Relaxed crystal structures

Y2Mn2O5 (I4/mmm), relaxed in r2SCAN+U:
{"group": "I4/mmm", "cell": {"a": 4.061, "c": 17.428}, "sites": [["Y", "4e", 0, 0, 0.3062], ["Mn", "4c", 0, 0.5, 0], ["O", "2a", 0, 0, 0], ["O", "4d", 0, 0.5, 0.25], ["O", "4e", 0, 0, 0.4245]]}

Y2Mn2O5 (Cmcm), relaxed in r2SCAN+U:
{"group": "Cmcm", "cell": {"a": 3.186, "b": 10.492, "c": 13.608}, "sites": [["Y", "4a", 0, 0, 0], ["Y", "4c", 0, 0.5084, 0.25], ["Mn", "8f", 0, 0.2573, 0.1188], ["O", "4c", 0, 0.1565, 0.25], ["O", "8f", 0, 0.3655, 0.5551], ["O", "8f", 0, 0.0962, 0.6476]]}

Y2Mn2O5 (Pnnm), relaxed in r2SCAN+U:
{"group": "Pnnm", "cell": {"a": 5.495, "b": 13.004, "c": 3.451}, "sites": [["Y", "4g", 0.1878, 0.1698, 0], ["Mn", "4g", 0.2523, 0.451, 0], ["O", "2a", 0, 0, 0], ["O", "4g", 0.1023, 0.6018, 0], ["O", "4g", 0.423, 0.3073, 0]]}

Y2Mn2O5 (C2/m), relaxed in r2SCAN+U:
{"group": "C2/m", "cell": {"a": 13.648, "b": 3.472, "c": 5.601, "beta": 95}, "sites": [["Y", "4i", 0.1549, 0, 0.8424], ["Mn", "4i", 0.5514, 0, 0.2609], ["O", "2a", 0, 0, 0], ["O", "4i", 0.5947, 0, 0.6227], ["O", "4i", 0.6821, 0, 0.1109]]}

Y2Mn2O5 (P-4m2), relaxed in r2SCAN+U:
{"group": "P-4m2", "cell": {"a": 3.748, "c": 8.992}, "sites": [["Y", "2g", 0, 0.5, 0.1306], ["Mn", "2g", 0, 0.5, 0.5966], ["O", "1a", 0, 0, 0], ["O", "1b", 0.5, 0.5, 0], ["O", "2f", 0.5, 0.5, 0.3027], ["O", "1d", 0, 0, 0.5]]}

Y2Mn2O5 (Pbam), relaxed in r2SCAN+U:
{"group": "Pbam", "cell": {"a": 10.527, "b": 13.49, "c": 3.192}, "sites": [["Mn", "2a", 0, 0, 0], ["Mn", "2d", 0, 0.5, 0.5], ["Mn", "4g", -0.0177, 0.2749, 0], ["Y", "4h", 0.2286, 0.1164, 0.5], ["Y", "4g", 0.2492, 0.3749, 0], ["O", "4h", 0.8588, 0.0374, 0.5], ["O", "4g", 0.3561, 0.0436, 0], ["O", "4h", 0.339, 0.2587, 0.5], ["O", "4g", 0.0908, 0.1483, 0], ["O", "4h", 0.5915, 0.1451, 0.5]]}

Y2Mn2O5 (Cm), relaxed in r2SCAN+U:
{"group": "Cm", "cell": {"a": 10.743, "b": 4.277, "c": 7.569, "beta": 132.7}, "sites": [["Y", "2a", 0, 0, 0], ["Y", "2a", 0.1802, 0, 0.5717], ["Mn", "2a", 0.3514, 0, 0.183], ["Mn", "2a", 0.5367, 0, 0.7135], ["O", "2a", 0.1175, 0, 0.8291], ["O", "2a", 0.2723, 0, 0.3686], ["O", "2a", 0.4584, 0, 0.9034], ["O", "2a", 0.6973, 0, 0.6495], ["O", "2a", 0.9244, 0, 0.2092]]}

Y2Mn2O5 (C2/m), relaxed in r2SCAN+U:
{"group": "C2/m", "cell": {"a": 10.999, "b": 4.164, "c": 7.302, "beta": 128.54}, "sites": [["Y", "4i", 0.0932, 0, 0.8011], ["Mn", "4i", 0.239, 0, 0.3393], ["O", "2a", 0, 0, 0], ["O", "4i", 0.1584, 0, 0.5338], ["O", "4i", 0.3314, 0, 0.1685]]}

Y2Mn2O5 (Pnma), relaxed in r2SCAN+U:
{"group": "Pnma", "cell": {"a": 5.829, "b": 14.705, "c": 5.585}, "sites": [["Y", "8d", 0.4217, 0.1139, 0.0111], ["Mn", "4a", 0, 0, 0], ["Mn", "4c", 0.9075, 0.25, 0.9705], ["O", "8d", 0.3163, 0.9671, 0.1822], ["O", "8d", 0.0574, 0.1414, 0.1277], ["O", "4c", 0.5534, 0.25, 0.8761]]}

Y2Mn2O5 (P-3m1), relaxed in r2SCAN+U:
{"group": "P-3m1", "cell": {"a": 3.655, "c": 10.3}, "sites": [["O", "1a", 0, 0, 0], ["Y", "2d", "1/3", "2/3", 0.1413], ["O", "2d", "1/3", "2/3", 0.8053], ["Mn", "2d", "1/3", "2/3", 0.6003], ["O", "2d", "1/3", "2/3", 0.3866]]}

Lu2Mn2O5 (Pnnm), relaxed in r2SCAN+U:
{"group": "Pnnm", "cell": {"a": 5.44, "b": 12.923, "c": 3.359}, "sites": [["Lu", "4g", 0.1916, 0.1706, 0], ["Mn", "4g", 0.2535, 0.4499, 0], ["O", "2a", 0, 0, 0], ["O", "4g", 0.1039, 0.6023, 0], ["O", "4g", 0.4266, 0.3045, 0]]}

Lu2Mn2O5 (P-3m1), relaxed in r2SCAN+U:
{"group": "P-3m1", "cell": {"a": 3.588, "c": 10.28}, "sites": [["O", "1a", 0, 0, 0], ["Lu", "2d", "1/3", "2/3", 0.1393], ["O", "2d", "1/3", "2/3", 0.8086], ["Mn", "2d", "1/3", "2/3", 0.6023], ["O", "2d", "1/3", "2/3", 0.3832]]}

Y2Mn2O5 (Pnnm), relaxed in HSE06:
{"group": "Pnnm", "cell": {"a": 5.475, "b": 12.983, "c": 3.447}, "sites": [["Y", "4g", 0.188, 0.1692, 0], ["Mn", "4g", 0.2523, 0.4508, 0], ["O", "2a", 0, 0, 0], ["O", "4g", 0.1028, 0.6014, 0], ["O", "4g", 0.4231, 0.3072, 0]]}

Y2Mn2O5 (Pnma), relaxed in HSE06:
{"group": "Pnma", "cell": {"a": 24.338, "b": 3.457, "c": 5.942}, "sites": [["Y", "4c", 0.0204, 0.25, 0.2448], ["Y", "4c", 0.1055, 0.25, 0.6498], ["Mn", "4c", 0.2636, 0.25, 0.3005], ["Mn", "4c", 0.3485, 0.25, 0.6499], ["O", "4c", 0.0332, 0.25, 0.8733], ["O", "4c", 0.1213, 0.25, 0.2721], ["O", "4c", 0.2626, 0.25, 0.6529], ["O", "4c", 0.3489, 0.25, 0.2947], ["O", "4c", 0.4507, 0.25, 0.9951]]}
